Relaxed structures: R-3m Pt3Te4(0001) on Fd-3m C(111)

3 cells of Pt3Te4(0001) on 7 of C(111), with [1-100] along [2-31]; the film is strained by −3.8% and −3.8% in the plane and +6.2% along its normal. The learned potential PET-MAD placed the film on the substrate, for up to three pairs of terminations. DFT then relaxed up to 6 Å on each side of the interface, with the rest of the substrate held and the rest of the film rigid, and the same atoms of each slab alone.

The interface (98 C, 7 H, 9 Pt and 12 Te atoms), relaxed in r2SCAN+rVV10:
126
Lattice="-1.2582 6.5379 0 -5.0329 -4.3586 0 0 0 40.32" pbc="T T F"
H -5.031 -1.453 7.126
H -2.515 -1.453 7.126
H -3.773 0.726 7.126
H -1.257 0.726 7.126
H -5.031 2.905 7.126
H -2.515 2.905 7.126
H -1.257 5.085 7.126
C -5.032 -1.453 8.226
C -2.516 -1.453 8.226
C -3.774 0.726 8.226
C -1.258 0.726 8.226
C -5.032 2.905 8.226
C -2.516 2.905 8.226
C -1.258 5.085 8.226
C -5.032 -2.906 8.71
C -3.774 -0.727 8.71
C -1.258 -0.727 8.71
C -5.032 1.452 8.71
C -2.516 1.452 8.71
C -3.774 3.632 8.71
C -1.258 3.632 8.71
C -5.033 -2.906 10.252
C -3.775 -0.727 10.252
C -1.258 -0.727 10.252
C -5.033 1.453 10.252
C -2.516 1.453 10.252
C -3.775 3.632 10.252
C -1.258 3.632 10.252
C -3.774 -2.18 10.765
C -5.033 0 10.765
C -2.516 0 10.765
C -3.774 2.179 10.765
C -1.258 2.179 10.765
C -2.516 4.358 10.765
C -1.258 6.537 10.765
C -3.775 -2.179 12.303
C -5.033 0 12.303
C -2.517 0 12.303
C 0 0 12.303
C -3.775 2.179 12.303
C -1.258 2.179 12.303
C -2.517 4.359 12.303
C -5.033 -1.453 12.816
C -2.517 -1.453 12.816
C -3.775 0.726 12.816
C -1.258 0.726 12.816
C -5.033 2.906 12.816
C -2.517 2.906 12.816
C -1.258 5.085 12.816
C -5.033 -1.453 14.357
C -2.517 -1.453 14.357
C -3.775 0.726 14.357
C -1.258 0.726 14.357
C -5.033 2.906 14.357
C -2.517 2.906 14.357
C -1.258 5.085 14.357
C -5.033 -2.906 14.871
C -3.775 -0.726 14.871
C -1.258 -0.726 14.871
C -5.033 1.453 14.871
C -2.517 1.453 14.871
C -3.775 3.632 14.871
C -1.258 3.632 14.871
C -5.033 -2.906 16.412
C -3.775 -0.726 16.412
C -1.258 -0.726 16.412
C -5.033 1.453 16.412
C -2.517 1.453 16.412
C -3.775 3.632 16.412
C -1.258 3.632 16.412
C -3.775 -2.179 16.926
C -5.033 0 16.926
C -2.517 0 16.926
C 0 0 16.926
C -3.775 2.179 16.926
C -1.258 2.179 16.926
C -2.517 4.359 16.926
C -3.768 -2.179 18.46
C -5.035 0.005 18.461
C -2.515 0 18.484
C -0.003 0.003 18.484
C -3.775 2.181 18.472
C -1.264 2.177 18.46
C -2.514 4.363 18.484
C -5.032 -1.454 18.924
C -2.512 -1.452 18.994
C -3.775 0.726 18.975
C -1.261 0.727 18.995
C -5.035 2.909 18.974
C -2.516 2.909 18.974
C -1.258 5.091 18.996
C -5.032 -1.45 20.418
C -2.526 -1.461 20.627
C -3.783 0.726 20.551
C -1.262 0.745 20.629
C -5.032 2.916 20.55
C -2.512 2.902 20.55
C -1.243 5.084 20.63
C -5.026 -2.856 20.972
C -3.818 -0.742 20.974
C -5.013 1.474 21.022
C -2.543 1.463 21.022
C -3.77 3.608 21.022
C -1.221 3.604 20.972
C -1.259 -0.723 21.08
Te -5.038 -1.445 22.945
Te -3.778 2.183 23.051
Te -1.258 -0.725 23.397
Pt -4.567 -3.553 24.535
Pt -3.442 0.007 24.536
Pt -2.058 3.556 24.54
Pt -2.917 -2.177 26.073
Pt -5.463 0.75 26.068
Pt -1.688 1.436 26.071
Te -5.034 -1.449 27.304
Te -3.774 2.181 27.379
Te -1.26 -0.725 27.482
Te -4.616 -3.635 30.229
Te -3.357 -0.002 30.229
Te -2.099 3.63 30.229
Pt -2.938 -2.182 31.701
Pt -5.455 0.724 31.701
Pt -1.68 1.451 31.701
Te -5.037 -1.455 33.205
Te -1.262 -0.729 33.205
Te -3.778 2.177 33.205

The strained slab of R-3m Pt3Te4(0001) alone (9 Pt and 12 Te atoms), relaxed in r2SCAN+rVV10:
21
Lattice="-1.2582 6.5379 0 -5.0329 -4.3586 0 0 0 23.04" pbc="T T F"
Te -5.026 -1.454 6.548
Te -1.251 -0.727 6.548
Te -3.768 2.179 6.548
Pt -4.607 -3.633 7.873
Pt -3.349 -0.001 7.873
Pt -2.091 3.632 7.873
Pt -2.924 -2.182 9.411
Pt -5.44 0.724 9.411
Pt -1.665 1.45 9.411
Te -5.023 -1.455 10.735
Te -1.248 -0.728 10.735
Te -3.765 2.177 10.735
Te -4.611 -3.631 13.544
Te -3.352 0.002 13.544
Te -2.094 3.634 13.544
Pt -2.933 -2.178 15.016
Pt -5.449 0.728 15.016
Pt -1.675 1.454 15.016
Te -5.031 -1.451 16.519
Te -1.257 -0.725 16.519
Te -3.773 2.181 16.519

The strained slab of R-3m Pt3Te4(0001) alone (9 Pt and 12 Te atoms), relaxed in r2SCAN+rVV10:
21
Lattice="-1.2582 6.5379 0 -5.0329 -4.3586 0 0 0 23.04" pbc="T T F"
Te -2.5 -0.006 6.577
Te -5.016 2.899 6.577
Te -1.242 3.625 6.577
Pt -4.598 0.72 8.052
Pt -0.823 1.446 8.052
Pt -3.339 4.353 8.052
Te -4.179 -1.459 9.506
Te -2.921 2.173 9.505
Te -1.662 5.806 9.506
Te -2.504 0.005 12.317
Te -5.02 2.911 12.317
Te -1.246 3.637 12.317
Pt -4.601 0.73 13.657
Pt -0.827 1.456 13.657
Pt -3.343 4.362 13.657
Pt -4.182 -1.451 15.186
Pt -2.924 2.182 15.186
Pt -1.666 5.814 15.186
Te -2.505 0.002 16.522
Te -5.022 2.908 16.522
Te -1.247 3.635 16.522
